Relaxed structures from a DFT study of interstitial Li at the 90° Shockley partial in Ge (Fd-3m)

They can include metastable forms and reference structures, such as a clean host or a free molecule. Learned potentials proposed many of the starting structures, and made any amorphous part.

The defect in the dipole's cell (Ge576Li, charge +1), relaxed in r2SCAN:
577
Lattice="19.6782 -19.7375 0.0104 21.9969 19.7375 -0.0297 0 0 16.0607" pbc="T T T"
Ge 22.802 -16.017 0.008
Ge 15.737 -13.555 0.012
Ge 22.701 -13.56 0.005
Ge 18.06 -12.736 0.006
Ge 24.98 -12.695 0.003
Ge 11.008 -10.298 0.014
Ge 18.023 -10.269 0.006
Ge 24.95 -10.253 0
Ge 20.347 -9.452 0.004
Ge 20.375 -6.989 0.005
Ge 15.733 -6.162 -0.001
Ge 22.7 -6.167 0
Ge 29.574 -6.198 0.014
Ge 8.612 -6.148 0.006
Ge 29.604 -3.753 0.022
Ge 15.834 -3.692 -0.001
Ge 22.802 -3.705 0.001
Ge 3.832 -2.883 0.018
Ge 18.207 -2.882 -0.002
Ge 25.134 -2.882 -0.008
Ge 18.521 -0.43 0.006
Ge 1.137 0.411 0.02
Ge 21.151 2.867 -0.002
Ge 14.359 3.015 0.013
Ge 30.613 3.584 0.035
Ge 23.497 3.699 -0.003
Ge 37.84 3.715 -0.02
Ge 16.661 3.761 0
Ge 30.645 6.086 0.011
Ge 16.721 6.197 0.003
Ge 23.607 6.16 -0.004
Ge 32.993 6.933 -0.013
Ge 19.026 7.003 -0.004
Ge 25.949 6.971 -0.002
Ge 25.981 9.44 -0.005
Ge 19.046 9.45 -0.002
Ge 14.458 10.249 0.02
Ge 21.349 10.277 -0.01
Ge 28.314 10.256 0.006
Ge 21.315 12.734 -0.013
Ge 28.29 12.735 -0.007
Ge 16.718 13.499 -0.019
Ge 23.62 13.558 -0.014
Ge 23.526 16.018 -0.018
Ge 18.893 16.829 -0.016
Ge 31.916 -2.997 0.149
Ge 3.502 -0.419 0.079
Ge 7.952 0.445 0.068
Ge 14.431 12.681 0.055
Ge 13.926 0.638 0.271
Ge 32.464 -0.652 0.674
Ge 11.606 0.645 1.301
Ge 34.777 -0.642 1.713
Ge 11.045 2.997 1.837
Ge 12.198 -6.086 1.94
Ge 12.235 -3.58 1.872
Ge 24.337 0.403 1.934
Ge 8.719 7.064 1.934
Ge 17.128 -16.808 2.021
Ge 19.416 -15.989 2.02
Ge 19.245 -13.537 2.016
Ge 26.128 -13.53 1.995
Ge 14.504 -12.791 2.016
Ge 21.551 -12.726 2.012
Ge 14.502 -10.294 2.008
Ge 21.508 -10.271 2.008
Ge 28.378 -10.252 1.979
Ge 16.843 -9.464 2.017
Ge 30.691 -9.499 1.999
Ge 9.837 -9.44 2.023
Ge 23.811 -9.44 2.009
Ge 30.681 -7.081 2.006
Ge 16.876 -6.984 2.019
Ge 23.834 -6.989 2.008
Ge 9.845 -6.93 2.009
Ge 19.221 -6.173 2.014
Ge 26.144 -6.173 2
Ge 5.036 -3.693 2.031
Ge 19.327 -3.705 2.017
Ge 26.232 -3.72 2.002
Ge 35.218 -3.03 2.006
Ge 21.676 -2.879 2.006
Ge 28.545 -2.919 2.039
Ge 7.357 -2.831 2.04
Ge 14.679 -2.82 1.984
Ge 28.798 -0.457 1.956
Ge 21.965 -0.424 1.987
Ge 17.492 0.42 2.035
Ge 39.404 0.416 1.988
Li 36.88 1.652 1.957
Ge 4.271 2.882 2.012
Ge 17.718 2.877 2.012
Ge 24.655 2.856 1.991
Ge 34.161 3.525 1.997
Ge 27.049 3.642 1.986
Ge 20.04 3.702 2.007
Ge 6.515 3.766 1.977
Ge 13.274 3.894 1.994
Ge 27.125 6.124 1.993
Ge 34.162 6.053 1.989
Ge 20.145 6.159 2.004
Ge 13.299 6.299 2.007
Ge 29.487 6.918 2.035
Ge 15.609 7.03 2.011
Ge 22.464 6.991 2.002
Ge 29.506 9.423 2.012
Ge 15.611 9.457 2.023
Ge 22.498 9.453 2.001
Ge 17.902 10.275 2.006
Ge 24.82 10.276 1.999
Ge 17.863 12.719 2.004
Ge 24.795 12.742 1.998
Ge 20.151 13.547 1.997
Ge 27.116 13.575 2
Ge 20.052 15.999 1.988
Ge 22.332 16.831 1.99
Ge 22.049 19.297 1.999
Ge 32.969 -6.288 2.1
Ge 15.178 -0.389 2.082
Ge 4.674 0.431 2.086
Ge 31.699 2.751 2.109
Ge 32.951 -3.864 2.161
Ge 7.088 -0.36 2.194
Ge 31.092 0.346 2.416
Ge 11.742 -0.361 3.604
Ge 11.132 -2.769 3.907
Ge 38.178 -0.446 3.944
Ge 35.714 0.305 3.88
Ge 27.658 0.377 3.935
Ge 9.89 3.85 3.858
Ge 9.874 6.273 3.918
Ge 20.531 -16.855 4.044
Ge 22.806 -16.01 4.032
Ge 15.727 -13.575 4.017
Ge 22.697 -13.56 4.022
Ge 18.052 -12.75 4.025
Ge 24.984 -12.73 4.014
Ge 11.007 -10.306 4.024
Ge 18.023 -10.283 4.019
Ge 24.941 -10.287 4.012
Ge 20.346 -9.463 4.017
Ge 27.233 -9.47 3.995
Ge 13.334 -9.43 4.007
Ge 20.377 -7.001 4.016
Ge 27.233 -7.043 4.006
Ge 13.351 -6.925 3.983
Ge 29.542 -6.313 4.01
Ge 22.697 -6.17 4.014
Ge 8.682 -6.06 4.028
Ge 15.714 -6.133 4.024
Ge 29.566 -3.909 4.023
Ge 36.332 -3.778 4.041
Ge 15.789 -3.651 4.031
Ge 22.799 -3.713 4.01
Ge 8.672 -3.538 4.021
Ge 3.802 -2.893 4.029
Ge 18.184 -2.867 4.026
Ge 25.121 -2.889 4.005
Ge 3.483 -0.429 4.035
Ge 25.344 -0.432 3.981
Ge 1.157 0.421 4.017
Ge 20.873 0.413 4.03
Ge 28.158 2.808 4.033
Ge 35.464 2.826 4.017
Ge 14.294 2.904 3.978
Ge 21.164 2.868 4.011
Ge 7.625 3.012 4.011
Ge 16.606 3.708 4.015
Ge 23.512 3.696 3.999
Ge 37.82 3.692 4
Ge 16.698 6.161 4.017
Ge 23.62 6.163 4.003
Ge 32.994 6.92 4.007
Ge 19.007 6.979 4.009
Ge 25.964 6.977 3.999
Ge 12.161 7.067 4.011
Ge 19.035 9.431 4.008
Ge 12.152 9.486 4.018
Ge 26 9.456 4.001
Ge 14.466 10.239 4.038
Ge 21.338 10.266 4.009
Ge 28.339 10.291 4.01
Ge 21.305 12.723 4.007
Ge 28.338 12.788 4.002
Ge 16.716 13.516 4.023
Ge 23.608 13.547 4.003
Ge 23.506 16.004 3.999
Ge 18.901 16.835 3.995
Ge 18.5 -0.414 4.083
Ge 14.036 0.442 4.06
Ge 30.602 3.572 4.144
Ge 30.64 6.077 4.077
Ge 14.447 12.66 4.074
Ge 31.795 -3.013 4.181
Ge 8.051 0.624 4.298
Ge 31.228 -0.663 4.717
Ge 10.361 0.635 5.339
Ge 28.909 -0.651 5.746
Ge 39.354 0.409 5.949
Ge 10.923 2.977 5.867
Ge 17.025 -16.867 6.04
Ge 19.326 -16.026 6.039
Ge 19.229 -13.567 6.035
Ge 26.126 -13.514 6.036
Ge 14.555 -12.742 6.03
Ge 21.534 -12.744 6.031
Ge 14.528 -10.263 6.011
Ge 21.495 -10.287 6.028
Ge 28.385 -10.264 5.997
Ge 23.798 -9.461 6.019
Ge 30.684 -9.468 6.034
Ge 9.836 -9.448 6.034
Ge 16.862 -9.448 6.024
Ge 16.892 -6.979 6.02
Ge 23.816 -7.014 6.022
Ge 30.675 -7.048 6.042
Ge 9.844 -6.942 6.031
Ge 19.234 -6.17 6.022
Ge 26.121 -6.21 6.014
Ge 12.192 -6.094 6.007
Ge 26.178 -3.774 6.017
Ge 5.017 -3.715 6.026
Ge 19.342 -3.708 6.02
Ge 12.222 -3.591 5.982
Ge 28.481 -3.03 6.004
Ge 21.689 -2.878 6.019
Ge 35.165 -2.947 6.032
Ge 7.319 -2.828 6.017
Ge 34.864 -0.484 6.001
Ge 21.983 -0.425 6.031
Ge 24.317 0.419 6.011
Ge 4.278 2.895 6.029
Ge 17.705 2.87 6.025
Ge 24.632 2.872 6.018
Ge 13.234 3.738 5.995
Ge 20.036 3.694 6.016
Ge 27.004 3.683 6.018
Ge 6.527 3.789 6.041
Ge 13.267 6.183 6.003
Ge 20.142 6.156 6.016
Ge 27.107 6.152 6.018
Ge 34.229 6.15 6.013
Ge 8.735 7.042 5.953
Ge 15.574 6.985 6.025
Ge 22.466 6.98 6.012
Ge 15.593 9.425 6.042
Ge 22.498 9.443 6.013
Ge 29.496 9.448 6.026
Ge 17.894 10.242 6.017
Ge 24.82 10.261 6.011
Ge 17.868 12.684 6.015
Ge 24.789 12.728 6.008
Ge 20.146 13.55 6.011
Ge 27.107 13.556 6.008
Ge 20.059 16.01 6.011
Ge 22.34 16.845 6.007
Ge 22.04 19.311 5.982
Ge 32.974 -6.278 6.087
Ge 32.945 -3.858 6.141
Ge 14.634 -2.818 6.064
Ge 6.806 -0.39 6.127
Ge 4.504 0.428 6.067
Ge 17.32 0.425 6.092
Ge 31.978 2.794 6.136
Ge 34.297 3.674 6.059
Ge 29.461 6.96 6.05
Ge 14.895 -0.35 6.2
Ge 32.589 0.381 6.44
Ge 10.231 -0.394 7.617
Ge 27.942 0.339 7.848
Ge 10.852 -2.807 7.913
Ge 36.046 0.381 7.937
Ge 9.893 3.837 7.909
Ge 20.51 -16.859 8.045
Ge 22.791 -16.02 8.041
Ge 15.739 -13.562 8.043
Ge 22.699 -13.562 8.038
Ge 18.058 -12.735 8.043
Ge 24.978 -12.696 8.034
Ge 11.007 -10.296 8.044
Ge 18.024 -10.269 8.038
Ge 24.949 -10.254 8.031
Ge 13.345 -9.457 8.022
Ge 20.347 -9.451 8.035
Ge 27.25 -9.438 8.005
Ge 13.378 -6.968 7.997
Ge 20.375 -6.989 8.035
Ge 27.267 -6.998 8.022
Ge 15.733 -6.162 8.029
Ge 22.7 -6.167 8.031
Ge 29.574 -6.198 8.045
Ge 8.612 -6.148 8.036
Ge 36.323 -3.808 8.014
Ge 8.529 -3.672 8.025
Ge 15.835 -3.692 8.03
Ge 22.803 -3.705 8.031
Ge 3.83 -2.882 8.048
Ge 18.207 -2.882 8.029
Ge 25.134 -2.882 8.022
Ge 18.521 -0.429 8.036
Ge 25.516 -0.437 7.955
Ge 38.345 -0.444 7.989
Ge 20.855 0.415 8.016
Ge 28.203 2.807 7.983
Ge 35.532 2.817 8.044
Ge 7.677 2.913 8.023
Ge 21.151 2.867 8.028
Ge 14.359 3.015 8.043
Ge 23.497 3.699 8.026
Ge 37.831 3.71 8.029
Ge 16.661 3.761 8.03
Ge 30.647 6.086 8.041
Ge 16.721 6.197 8.033
Ge 23.607 6.161 8.026
Ge 9.867 6.259 7.962
Ge 32.994 6.936 8.02
Ge 12.165 7.032 8.005
Ge 19.026 7.002 8.025
Ge 25.949 6.971 8.028
Ge 19.046 9.45 8.028
Ge 25.981 9.44 8.025
Ge 12.158 9.452 8.014
Ge 21.349 10.278 8.02
Ge 28.314 10.256 8.036
Ge 21.315 12.735 8.019
Ge 28.29 12.735 8.023
Ge 16.719 13.496 8.014
Ge 23.619 13.559 8.017
Ge 23.525 16.019 8.016
Ge 18.893 16.826 8.015
Ge 29.605 -3.753 8.053
Ge 3.496 -0.419 8.11
Ge 1.13 0.411 8.062
Ge 7.952 0.445 8.099
Ge 30.613 3.583 8.068
Ge 14.457 10.248 8.051
Ge 14.431 12.68 8.086
Ge 31.916 -2.994 8.182
Ge 13.926 0.638 8.301
Ge 32.473 -0.653 8.716
Ge 11.607 0.644 9.331
Ge 34.787 -0.641 9.752
Ge 12.235 -3.581 9.902
Ge 11.046 2.997 9.868
Ge 19.24 -13.558 10.046
Ge 26.127 -13.531 10.026
Ge 14.504 -12.794 10.047
Ge 21.542 -12.733 10.042
Ge 14.503 -10.298 10.038
Ge 21.506 -10.276 10.039
Ge 28.377 -10.253 10.009
Ge 16.842 -9.465 10.047
Ge 30.69 -9.501 10.029
Ge 23.808 -9.442 10.04
Ge 30.68 -7.082 10.036
Ge 16.876 -6.985 10.049
Ge 23.834 -6.991 10.038
Ge 9.844 -6.929 10.04
Ge 19.221 -6.173 10.045
Ge 26.143 -6.174 10.03
Ge 12.198 -6.086 9.97
Ge 19.327 -3.705 10.048
Ge 26.232 -3.721 10.033
Ge 35.217 -3.029 10.038
Ge 21.675 -2.878 10.036
Ge 14.679 -2.82 10.014
Ge 28.8 -0.455 9.986
Ge 21.964 -0.423 10.017
Ge 24.337 0.403 9.964
Ge 39.371 0.416 10.018
Ge 4.268 2.882 10.042
Ge 17.718 2.877 10.042
Ge 24.654 2.856 10.021
Ge 34.165 3.531 10.028
Ge 27.048 3.643 10.016
Ge 20.04 3.702 10.038
Ge 6.512 3.765 10.007
Ge 13.274 3.894 10.024
Ge 27.125 6.124 10.024
Ge 34.16 6.053 10.02
Ge 20.145 6.159 10.034
Ge 13.3 6.298 10.037
Ge 15.609 7.029 10.041
Ge 22.464 6.992 10.032
Ge 8.718 7.063 9.964
Ge 29.506 9.424 10.042
Ge 22.498 9.454 10.032
Ge 17.903 10.273 10.036
Ge 24.819 10.276 10.03
Ge 17.865 12.716 10.035
Ge 24.795 12.742 10.028
Ge 20.151 13.549 10.028
Ge 27.115 13.576 10.03
Ge 20.053 15.999 10.02
Ge 22.331 16.841 10.02
Ge 22.018 19.303 10.031
Ge 17.053 -16.857 10.051
Ge 19.345 -16.015 10.051
Ge 9.837 -9.438 10.053
Ge 32.968 -6.29 10.131
Ge 5.035 -3.693 10.062
Ge 28.544 -2.918 10.069
Ge 7.356 -2.831 10.071
Ge 15.179 -0.389 10.112
Ge 4.671 0.431 10.116
Ge 17.492 0.42 10.066
Ge 31.706 2.756 10.14
Ge 29.487 6.919 10.065
Ge 15.611 9.456 10.053
Ge 32.952 -3.867 10.19
Ge 7.086 -0.36 10.224
Ge 31.092 0.35 10.445
Ge 11.742 -0.361 11.634
Ge 35.762 0.35 11.845
Ge 11.132 -2.769 11.937
Ge 9.89 3.85 11.888
Ge 9.874 6.273 11.948
Ge 15.731 -13.583 12.046
Ge 22.695 -13.562 12.05
Ge 18.051 -12.75 12.049
Ge 24.982 -12.731 12.044
Ge 18.024 -10.284 12.048
Ge 24.94 -10.288 12.042
Ge 20.346 -9.462 12.046
Ge 27.232 -9.471 12.025
Ge 13.335 -9.431 12.036
Ge 20.377 -7.001 12.046
Ge 27.232 -7.044 12.036
Ge 13.352 -6.926 12.013
Ge 29.542 -6.314 12.04
Ge 22.697 -6.17 12.044
Ge 22.799 -3.713 12.04
Ge 25.121 -2.889 12.035
Ge 25.344 -0.432 12.011
Ge 38.174 -0.447 11.964
Ge 1.152 0.421 12.037
Ge 27.657 0.378 11.964
Ge 35.493 2.82 11.998
Ge 14.295 2.904 12.008
Ge 21.163 2.868 12.041
Ge 7.625 3.012 12.04
Ge 16.607 3.707 12.045
Ge 23.512 3.696 12.03
Ge 37.813 3.687 12.015
Ge 16.698 6.161 12.047
Ge 23.619 6.163 12.033
Ge 32.993 6.925 12.035
Ge 19.008 6.979 12.04
Ge 25.964 6.977 12.029
Ge 12.161 7.067 12.042
Ge 19.036 9.43 12.039
Ge 12.152 9.485 12.048
Ge 26 9.456 12.031
Ge 21.338 10.266 12.04
Ge 28.339 10.291 12.04
Ge 21.305 12.724 12.037
Ge 28.338 12.788 12.032
Ge 23.608 13.548 12.033
Ge 23.504 16.005 12.026
Ge 18.9 16.84 12.026
Ge 20.52 -16.855 12.055
Ge 22.797 -16.012 12.059
Ge 11.006 -10.303 12.055
Ge 8.682 -6.06 12.058
Ge 15.714 -6.133 12.054
Ge 29.565 -3.909 12.053
Ge 36.335 -3.783 12.067
Ge 15.789 -3.651 12.062
Ge 8.672 -3.538 12.051
Ge 3.801 -2.893 12.059
Ge 18.184 -2.867 12.056
Ge 3.478 -0.429 12.064
Ge 18.5 -0.413 12.113
Ge 14.036 0.442 12.091
Ge 20.873 0.413 12.061
Ge 28.156 2.808 12.063
Ge 30.64 6.079 12.107
Ge 14.465 10.237 12.068
Ge 14.447 12.659 12.103
Ge 16.717 13.513 12.052
Ge 31.794 -3.013 12.209
Ge 30.599 3.574 12.17
Ge 8.051 0.624 12.327
Ge 31.222 -0.663 12.744
Ge 10.361 0.635 13.369
Ge 28.905 -0.652 13.775
Ge 34.847 -0.484 13.939
Ge 10.923 2.977 13.897
Ge 14.528 -10.263 14.042
Ge 28.385 -10.264 14.027
Ge 23.798 -9.461 14.049
Ge 16.892 -6.979 14.05
Ge 26.121 -6.21 14.044
Ge 12.192 -6.094 14.037
Ge 26.177 -3.774 14.047
Ge 12.222 -3.591 14.012
Ge 28.48 -3.03 14.033
Ge 21.689 -2.878 14.049
Ge 7.319 -2.828 14.047
Ge 24.317 0.419 14.041
Ge 39.355 0.409 13.964
Ge 24.631 2.871 14.049
Ge 13.234 3.738 14.025
Ge 20.036 3.694 14.046
Ge 27.003 3.683 14.048
Ge 34.29 3.678 14.015
Ge 13.267 6.184 14.033
Ge 20.142 6.156 14.047
Ge 27.107 6.153 14.048
Ge 34.229 6.153 14.04
Ge 8.735 7.042 13.983
Ge 22.466 6.98 14.043
Ge 22.498 9.442 14.043
Ge 17.894 10.242 14.048
Ge 24.82 10.261 14.041
Ge 17.868 12.684 14.044
Ge 24.79 12.728 14.037
Ge 20.146 13.552 14.043
Ge 27.107 13.556 14.039
Ge 20.058 16.011 14.038
Ge 22.34 16.845 14.035
Ge 22.041 19.311 14.006
Ge 17.028 -16.867 14.051
Ge 19.328 -16.026 14.058
Ge 19.23 -13.567 14.059
Ge 26.126 -13.514 14.065
Ge 14.556 -12.742 14.052
Ge 21.535 -12.743 14.059
Ge 21.495 -10.287 14.057
Ge 30.684 -9.468 14.064
Ge 9.836 -9.447 14.065
Ge 16.862 -9.449 14.052
Ge 23.815 -7.014 14.052
Ge 30.675 -7.049 14.072
Ge 9.844 -6.941 14.062
Ge 32.974 -6.279 14.116
Ge 19.234 -6.17 14.052
Ge 5.018 -3.716 14.055
Ge 19.341 -3.708 14.051
Ge 35.165 -2.946 14.052
Ge 14.634 -2.818 14.095
Ge 21.983 -0.425 14.061
Ge 4.504 0.428 14.094
Ge 17.321 0.425 14.123
Ge 4.279 2.895 14.052
Ge 17.705 2.87 14.056
Ge 6.527 3.79 14.069
Ge 15.574 6.985 14.056
Ge 29.461 6.961 14.08
Ge 15.593 9.425 14.073
Ge 29.496 9.449 14.057
Ge 32.945 -3.859 14.168
Ge 6.806 -0.39 14.157
Ge 14.895 -0.35 14.23
Ge 31.975 2.796 14.161
Ge 32.588 0.383 14.461
Ge 10.231 -0.394 15.647
Ge 10.852 -2.807 15.943
Ge 27.942 0.338 15.878
Ge 36.012 0.347 15.891
Ge 9.893 3.838 15.938
Ge 27.251 -9.437 16.035
Ge 13.378 -6.967 16.028
Ge 36.322 -3.803 16.039
Ge 25.515 -0.438 15.986
Ge 38.347 -0.435 16.01
Ge 20.855 0.414 16.047
Ge 28.202 2.806 16.013
Ge 35.502 2.833 16.014
Ge 9.867 6.259 15.992
Ge 12.165 7.032 16.036
Ge 12.159 9.453 16.044
Ge 20.523 -16.86 16.056
Ge 13.345 -9.456 16.051
Ge 27.267 -6.998 16.052
Ge 8.53 -3.672 16.056
Ge 7.676 2.913 16.052
